Relaxed structures from a DFT study of interstitial S at the 1/2⟨111⟩ 71° mixed dislocation in W (Im-3m)

They can include metastable forms and reference structures, such as a clean host or a free molecule. Learned potentials proposed many of the starting structures, and made any amorphous part.

The defect in the dipole's cell (SW609), relaxed in PBEsol with the first 417 atoms held:
610
Lattice="37.532 0 -0.4553 1.2473 31.2353 0.4388 0 0 8.1959" pbc="T T T"
W 36.922 8.81 -0.157
W 33.022 10.916 -0.154
W 36.726 13.341 -0.213
W 33.29 2.059 -0.055
W 29.279 4.149 -0.1
W 21.42 4.219 -0.142
W 37.208 4.397 -0.07
W 25.363 6.362 -0.116
W 33.159 6.452 -0.11
W 17.566 6.561 -0.118
W 29.231 8.595 -0.12
W 21.526 8.669 -0.101
W 25.385 10.83 -0.106
W 17.797 11.057 -0.054
W 29.192 13.066 -0.135
W 21.614 13.177 -0.065
W 37.399 0.061 0.01
W 13.908 8.953 -0.039
W 6.756 9.249 0.12
W 10.371 11.446 0.058
W 6.653 13.708 0.131
W 2.994 11.273 0.212
W 3.523 6.744 0.343
W 3.838 2.419 0.469
W 7.911 0.322 0.568
W 7.907 4.784 0.565
W 15.943 0.062 0.672
W 20.04 2.066 0.737
W 11.978 2.424 0.666
W 35.546 11.012 0.735
W 35.432 15.554 0.689
W 24.043 4.155 0.781
W 31.907 4.207 0.823
W 16.131 4.413 0.751
W 27.957 6.356 0.797
W 20.171 6.474 0.792
W 35.771 6.537 0.798
W 12.288 6.76 0.789
W 24.091 8.611 0.802
W 31.803 8.641 0.783
W 16.423 8.842 0.838
W 27.934 10.818 0.79
W 20.313 10.959 0.836
W 24.13 13.098 0.822
W 31.718 13.124 0.751
W 35.968 2.169 0.872
W 12.826 11.303 0.92
W 16.62 13.393 0.892
W 20.399 15.504 0.876
W 16.709 17.959 0.935
W 9.076 9.259 1.008
W 9.16 13.718 0.997
W 12.926 15.843 0.955
W 9.161 18.182 1.005
W 5.337 20.39 1.029
W 12.977 20.359 0.983
W 1.452 22.523 1.033
W 16.852 22.491 0.982
W 9.16 22.655 1.008
W 13.052 24.835 1.013
W 5.264 24.85 1.003
W 1.271 26.945 0.972
W 17.036 26.93 1.043
W 9.16 27.111 1.008
W 5.193 29.272 0.968
W 13.122 29.267 1.047
W 5.451 11.428 1.072
W 1.678 13.475 1.123
W 5.385 15.907 1.051
W 1.591 18.018 1.079
W 1.912 8.925 1.174
W 2.36 4.516 1.311
W 6.277 6.861 1.318
W 2.561 0.18 1.399
W 6.558 2.53 1.437
W 10.575 0.283 1.526
W 14.682 2.297 1.61
W 10.719 4.663 1.593
W 34.229 13.221 1.635
W 37.92 15.684 1.569
W 26.66 4.128 1.707
W 18.784 4.309 1.671
W 34.549 4.293 1.742
W 22.768 6.404 1.702
W 30.556 6.389 1.712
W 14.949 6.658 1.708
W 26.66 8.584 1.707
W 18.968 8.748 1.732
W 34.368 8.715 1.682
W 30.483 10.849 1.685
W 22.843 10.88 1.731
W 26.659 13.057 1.709
W 11.452 9.096 1.848
W 15.3 11.17 1.795
W 19.111 13.28 1.779
W 15.421 15.735 1.838
W 7.911 11.514 1.931
W 11.654 13.638 1.864
W 7.902 15.95 1.929
W 11.69 18.141 1.892
W 15.507 20.279 1.878
W 7.886 20.421 1.924
W 4.017 22.598 1.932
W 11.729 22.629 1.912
W 15.649 24.765 1.923
W 7.863 24.883 1.917
W 3.912 27.032 1.891
W 11.777 27.084 1.933
W 7.839 29.327 1.903
W 4.376 9.074 2.019
W 4.16 13.613 1.998
W 4.102 18.114 1.963
W 15.78 29.173 1.978
W 0.517 11.131 2.072
W 0.861 6.637 2.158
W 5.245 0.282 2.342
W 1.129 2.289 2.257
W 5.096 4.655 2.27
W 9.261 2.533 2.429
W 13.256 0.18 2.469
W 17.369 2.176 2.541
W 9.531 6.867 2.54
W 36.726 13.341 2.519
W 29.279 4.149 2.632
W 21.42 4.219 2.59
W 13.451 4.529 2.555
W 25.363 6.362 2.616
W 33.159 6.452 2.622
W 17.566 6.561 2.614
W 29.231 8.595 2.612
W 21.526 8.669 2.631
W 36.922 8.81 2.575
W 25.385 10.83 2.626
W 33.022 10.916 2.578
W 29.192 13.066 2.597
W 37.399 0.061 2.742
W 33.29 2.059 2.677
W 37.208 4.397 2.662
W 13.908 8.953 2.693
W 17.797 11.057 2.678
W 21.614 13.177 2.667
W 14.137 13.515 2.74
W 17.91 15.619 2.723
W 10.371 11.446 2.79
W 10.42 15.925 2.807
W 14.206 18.062 2.78
W 6.628 18.173 2.849
W 10.435 20.409 2.82
W 6.588 22.644 2.835
W 14.294 22.57 2.815
W 2.66 24.786 2.824
W 10.456 24.877 2.831
W 6.541 27.09 2.815
W 2.529 29.18 2.769
W 10.478 29.326 2.844
W 6.756 9.249 2.852
W 2.994 11.273 2.944
W 6.653 13.708 2.863
W 2.88 15.809 2.904
W 2.798 20.323 2.869
W 14.401 27.02 2.856
W 3.523 6.744 3.075
W 3.838 2.419 3.201
W 7.911 0.322 3.3
W 7.907 4.784 3.297
W 15.943 0.062 3.404
W 11.978 2.424 3.398
W 35.432 15.554 3.421
W 20.04 2.066 3.469
W 24.043 4.155 3.513
W 16.131 4.413 3.483
W 27.957 6.356 3.529
W 20.171 6.474 3.524
W 35.771 6.537 3.53
W 12.288 6.76 3.521
W 24.091 8.611 3.534
W 31.803 8.641 3.515
W 27.934 10.818 3.522
W 35.546 11.012 3.467
W 31.718 13.124 3.483
W 35.968 2.169 3.604
W 31.907 4.207 3.555
W 16.423 8.842 3.57
W 20.313 10.959 3.568
W 24.13 13.098 3.554
W 16.62 13.393 3.624
W 20.399 15.504 3.608
W 9.076 9.259 3.741
W 12.826 11.303 3.652
W 9.16 13.718 3.729
W 12.926 15.843 3.687
W 16.709 17.959 3.667
W 9.161 18.182 3.737
W 12.977 20.359 3.715
W 16.852 22.491 3.714
W 9.16 22.655 3.74
W 13.052 24.835 3.745
W 5.264 24.85 3.735
W 1.271 26.945 3.704
W 9.16 27.111 3.74
W 5.193 29.272 3.7
W 5.451 11.428 3.804
W 5.385 15.907 3.783
W 1.591 18.018 3.811
W 5.337 20.39 3.761
W 1.452 22.523 3.765
W 17.036 26.93 3.775
W 13.122 29.267 3.779
W 1.912 8.925 3.906
W 1.678 13.475 3.855
W 2.36 4.516 4.043
W 6.277 6.861 4.05
W 2.561 0.18 4.131
W 6.558 2.53 4.169
W 10.576 0.283 4.258
W 14.682 2.297 4.342
W 10.719 4.663 4.325
W 37.92 15.684 4.301
W 26.66 4.128 4.439
W 18.784 4.309 4.403
W 22.768 6.404 4.434
W 30.556 6.389 4.444
W 14.949 6.658 4.44
W 26.66 8.584 4.439
W 34.368 8.715 4.414
W 30.483 10.849 4.417
W 26.659 13.057 4.441
W 34.229 13.221 4.367
W 34.549 4.293 4.474
W 18.968 8.748 4.464
W 22.843 10.88 4.463
W 15.3 11.17 4.526
W 19.111 13.28 4.511
W 11.452 9.096 4.58
W 11.655 13.638 4.596
W 15.421 15.735 4.57
W 11.69 18.141 4.624
W 15.507 20.279 4.61
W 11.729 22.629 4.644
W 7.863 24.883 4.649
W 3.912 27.032 4.623
W 7.839 29.327 4.635
W 7.911 11.514 4.663
W 4.16 13.613 4.73
W 7.902 15.95 4.661
W 4.102 18.114 4.695
W 7.886 20.421 4.656
W 4.017 22.598 4.664
W 15.649 24.765 4.655
W 11.777 27.084 4.665
W 15.78 29.173 4.71
W 4.376 9.074 4.751
W 0.517 11.131 4.804
W 0.861 6.637 4.89
W 1.129 2.289 4.989
W 5.096 4.655 5.002
W 5.245 0.282 5.074
W 13.256 0.18 5.201
W 9.261 2.533 5.161
W 17.369 2.176 5.273
W 21.42 4.219 5.322
W 13.451 4.529 5.287
W 25.363 6.362 5.348
W 17.566 6.561 5.346
W 9.53 6.866 5.272
W 29.231 8.595 5.344
W 36.922 8.81 5.307
W 33.022 10.916 5.31
W 29.192 13.066 5.329
W 36.726 13.341 5.251
W 33.29 2.059 5.409
W 29.279 4.149 5.364
W 37.207 4.397 5.394
W 33.159 6.452 5.354
W 21.526 8.669 5.363
W 13.908 8.953 5.425
W 25.385 10.83 5.358
W 17.797 11.057 5.41
W 21.614 13.177 5.399
W 37.399 0.061 5.474
W 10.371 11.446 5.522
W 14.137 13.515 5.472
W 17.91 15.619 5.455
W 10.42 15.925 5.539
W 14.206 18.062 5.511
W 14.294 22.57 5.547
W 6.541 27.09 5.547
W 2.529 29.18 5.501
W 6.756 9.249 5.584
W 6.653 13.708 5.595
W 2.88 15.809 5.636
W 6.628 18.173 5.581
W 2.798 20.323 5.601
W 10.435 20.409 5.552
W 6.588 22.644 5.567
W 2.66 24.786 5.556
W 10.456 24.877 5.563
W 14.401 27.02 5.588
W 10.478 29.326 5.576
W 2.994 11.273 5.676
W 3.523 6.744 5.807
W 3.838 2.419 5.933
W 7.911 0.322 6.032
W 7.907 4.784 6.029
W 15.943 0.062 6.136
W 11.978 2.424 6.13
W 20.04 2.066 6.201
W 24.043 4.155 6.245
W 16.131 4.413 6.215
W 31.803 8.641 6.246
W 35.546 11.012 6.199
W 31.718 13.124 6.215
W 35.432 15.554 6.153
W 35.968 2.169 6.336
W 31.907 4.207 6.287
W 27.957 6.356 6.261
W 20.171 6.474 6.256
W 35.771 6.537 6.262
W 12.288 6.76 6.253
W 24.091 8.611 6.266
W 16.423 8.842 6.302
W 27.934 10.818 6.254
W 20.313 10.959 6.3
W 24.13 13.098 6.286
W 20.399 15.504 6.34
W 12.826 11.303 6.384
W 16.62 13.393 6.356
W 12.926 15.843 6.419
W 16.709 17.959 6.399
W 12.977 20.359 6.447
W 16.852 22.491 6.446
W 1.271 26.945 6.436
W 5.193 29.272 6.432
W 9.076 9.26 6.472
W 5.451 11.428 6.536
W 9.16 13.718 6.46
W 5.385 15.907 6.515
W 1.591 18.018 6.543
W 9.161 18.182 6.469
W 5.337 20.39 6.493
W 1.452 22.523 6.497
W 9.16 22.655 6.472
W 13.052 24.835 6.477
W 5.264 24.85 6.467
W 17.036 26.93 6.507
W 9.16 27.111 6.472
W 13.122 29.267 6.511
W 1.912 8.925 6.638
W 1.678 13.475 6.587
W 2.36 4.516 6.775
W 6.277 6.861 6.782
W 2.561 0.18 6.863
W 6.558 2.53 6.901
W 10.575 0.283 6.99
W 37.92 15.684 7.033
W 14.682 2.297 7.074
W 18.784 4.309 7.135
W 10.719 4.663 7.057
W 34.368 8.715 7.146
W 30.483 10.849 7.149
W 34.229 13.221 7.099
W 26.66 4.128 7.171
W 34.549 4.293 7.206
W 22.768 6.404 7.166
W 30.556 6.389 7.176
W 14.949 6.658 7.172
W 26.66 8.584 7.171
W 18.968 8.748 7.196
W 22.843 10.88 7.195
W 26.659 13.057 7.173
W 19.111 13.28 7.243
W 11.452 9.096 7.312
W 15.3 11.17 7.259
W 11.654 13.638 7.328
W 15.421 15.735 7.302
W 15.507 20.279 7.342
W 7.911 11.514 7.395
W 7.902 15.95 7.393
W 4.102 18.114 7.427
W 11.69 18.141 7.356
W 7.886 20.421 7.388
W 4.017 22.598 7.396
W 11.729 22.629 7.376
W 15.649 24.765 7.387
W 7.863 24.883 7.381
W 3.912 27.032 7.355
W 11.777 27.084 7.397
W 15.78 29.173 7.442
W 7.839 29.327 7.367
W 4.376 9.074 7.483
W 0.517 11.131 7.536
W 4.16 13.613 7.462
W 0.861 6.637 7.622
W 1.129 2.289 7.721
W 5.096 4.655 7.734
W 5.245 0.282 7.806
W 13.256 0.18 7.933
W 9.261 2.532 7.893
W 17.369 2.176 8.005
W 13.451 4.529 8.019
W 9.531 6.866 8.004
W 14.137 13.515 8.204
W 17.91 15.619 8.187
W 14.206 18.062 8.244
W 2.529 29.18 8.234
W 10.42 15.925 8.271
W 6.628 18.173 8.313
W 2.798 20.323 8.333
W 10.435 20.409 8.284
W 6.588 22.644 8.299
W 14.294 22.57 8.279
W 2.66 24.786 8.288
W 10.456 24.877 8.295
W 14.401 27.02 8.32
W 6.541 27.09 8.279
W 10.478 29.326 8.308
W 2.88 15.809 8.368
W 25.343 1.91 -0.13
W 22.331 26.721 0.167
W 22.562 31.065 0.247
W 25.902 24.345 0.266
W 26.562 28.694 0.289
W 30.776 26.594 0.447
W 30.574 30.953 0.371
W 34.706 28.962 0.455
W 35.313 20.102 0.637
W 35.006 24.604 0.56
W 31.661 17.628 0.712
W 31.48 22.166 0.665
W 27.979 1.909 0.812
W 27.919 15.289 0.784
W 27.902 19.718 0.779
W 24.161 17.591 0.854
W 20.507 20.061 0.923
W 24.325 22.115 0.883
W 20.833 24.581 1.011
W 25.036 26.622 1.145
W 21.123 28.956 1.107
W 25.246 30.956 1.19
W 29.267 28.692 1.277
W 33.262 31.066 1.314
W 33.495 26.739 1.408
W 37.391 29.076 1.386
W 37.812 20.222 1.522
W 33.936 22.31 1.53
W 29.71 24.358 1.464
W 37.596 24.702 1.46
W 34.144 17.761 1.588
W 30.371 19.821 1.626
W 22.701 1.972 1.668
W 30.624 1.968 1.746
W 30.435 15.331 1.66
W 26.66 17.52 1.715
W 26.718 21.966 1.719
W 22.893 15.392 1.759
W 19.198 17.842 1.822
W 22.979 19.925 1.802
W 19.382 22.392 1.879
W 23.438 24.473 1.946
W 19.673 26.833 1.965
W 19.873 31.182 2.044
W 23.825 28.832 2.059
W 27.91 30.907 2.146
W 27.921 26.42 2.155
W 31.996 28.833 2.243
W 35.958 31.183 2.249
W 36.163 26.851 2.331
W 36.447 22.423 2.414
W 32.349 24.499 2.371
W 32.94 15.429 2.539
W 36.629 17.893 2.47
W 32.832 19.965 2.492
W 25.344 1.909 2.603
W 25.4 15.31 2.64
W 29.169 17.533 2.579
W 29.064 22 2.563
W 21.68 17.719 2.708
W 25.44 19.791 2.659
W 18.017 20.178 2.769
W 21.889 22.279 2.763
W 18.242 24.679 2.833
W 26.232 24.373 2.899
W 22.335 26.728 2.895
W 18.445 29.068 2.906
W 26.56 28.695 3.022
W 22.561 31.066 2.981
W 30.573 30.954 3.105
W 30.774 26.608 3.184
W 34.706 28.964 3.187
W 34.995 24.605 3.283
W 31.661 17.627 3.442
W 35.313 20.101 3.368
W 31.465 22.17 3.392
W 27.978 1.909 3.544
W 27.919 15.29 3.515
W 27.908 19.72 3.506
W 24.164 17.598 3.583
W 24.345 22.146 3.619
W 20.508 20.063 3.655
W 20.835 24.584 3.743
W 21.125 28.955 3.84
W 25.061 26.584 3.856
W 25.247 30.952 3.923
W 29.262 28.696 4.007
W 33.264 31.068 4.046
W 29.65 24.376 4.123
W 33.494 26.739 4.132
W 37.392 29.077 4.119
W 37.594 24.702 4.191
W 34.145 17.76 4.318
W 37.812 20.222 4.254
W 33.933 22.308 4.255
W 22.701 1.972 4.4
W 30.436 15.33 4.392
W 26.659 17.519 4.446
W 30.372 19.82 4.364
W 26.744 21.966 4.428
W 30.624 1.968 4.479
W 22.893 15.392 4.491
W 22.983 19.931 4.53
W 19.198 17.843 4.554
W 19.381 22.391 4.609
W 23.453 24.476 4.646
W 19.674 26.835 4.696
W 23.828 28.825 4.787
W 19.873 31.182 4.776
W 27.933 26.45 4.859
W 27.909 30.908 4.881
W 32.003 28.841 4.975
W 35.958 31.183 4.981
W 36.446 22.423 5.143
W 32.398 24.492 5.081
W 36.163 26.85 5.061
W 36.629 17.893 5.202
W 32.837 19.957 5.222
W 25.343 1.91 5.335
W 32.94 15.428 5.272
W 29.169 17.531 5.31
W 29.096 21.969 5.29
W 25.4 15.312 5.371
W 21.68 17.719 5.438
W 25.44 19.789 5.391
W 18.017 20.178 5.502
W 21.878 22.28 5.49
W 26.071 24.333 5.573
W 18.242 24.679 5.566
W 22.334 26.723 5.624
W 18.445 29.068 5.638
W 22.561 31.065 5.711
W 26.556 28.687 5.753
W 30.574 30.955 5.837
W 30.793 26.622 5.893
W 34.708 28.965 5.918
W 35.003 24.603 6.014
W 35.315 20.099 6.099
W 31.497 22.138 6.122
W 27.919 15.288 6.247
W 31.663 17.625 6.173
W 27.911 19.716 6.236
W 27.979 1.909 6.276
W 24.162 17.594 6.313
W 24.318 22.13 6.341
W 20.508 20.062 6.386
W 20.831 24.582 6.471
W 25.039 26.591 6.59
W 21.124 28.953 6.572
W 29.265 28.696 6.742
W 25.247 30.951 6.655
W 33.263 31.067 6.779
W 30.017 24.324 6.873
W 37.596 24.702 6.922
W 33.505 26.74 6.862
W 37.392 29.077 6.851
W 37.812 20.222 6.986
W 33.947 22.303 6.991
W 22.7 1.971 7.131
W 30.436 15.331 7.125
W 34.144 17.76 7.052
W 30.374 19.811 7.103
S 27.792 24.014 7.136
W 30.624 1.967 7.211
W 22.893 15.392 7.223
W 26.659 17.517 7.178
W 26.689 21.915 7.187
W 19.197 17.842 7.286
W 22.976 19.924 7.261
W 19.38 22.392 7.343
W 23.423 24.472 7.384
W 19.671 26.834 7.428
W 23.825 28.828 7.517
W 19.872 31.183 7.507
W 27.909 26.424 7.626
W 27.91 30.907 7.611
W 31.998 28.83 7.71
W 35.958 31.183 7.713
W 36.164 26.851 7.794
W 36.629 17.893 7.934
W 36.45 22.422 7.877
W 32.452 24.486 7.852
W 32.94 15.429 8.004
W 29.168 17.531 8.042
W 32.838 19.961 7.957
W 29.084 21.979 8.026
W 25.4 15.311 8.103
W 25.431 19.77 8.123
W 21.679 17.718 8.17
W 18.017 20.178 8.233
W 21.878 22.277 8.225
W 18.239 24.678 8.298
W 18.444 29.068 8.37
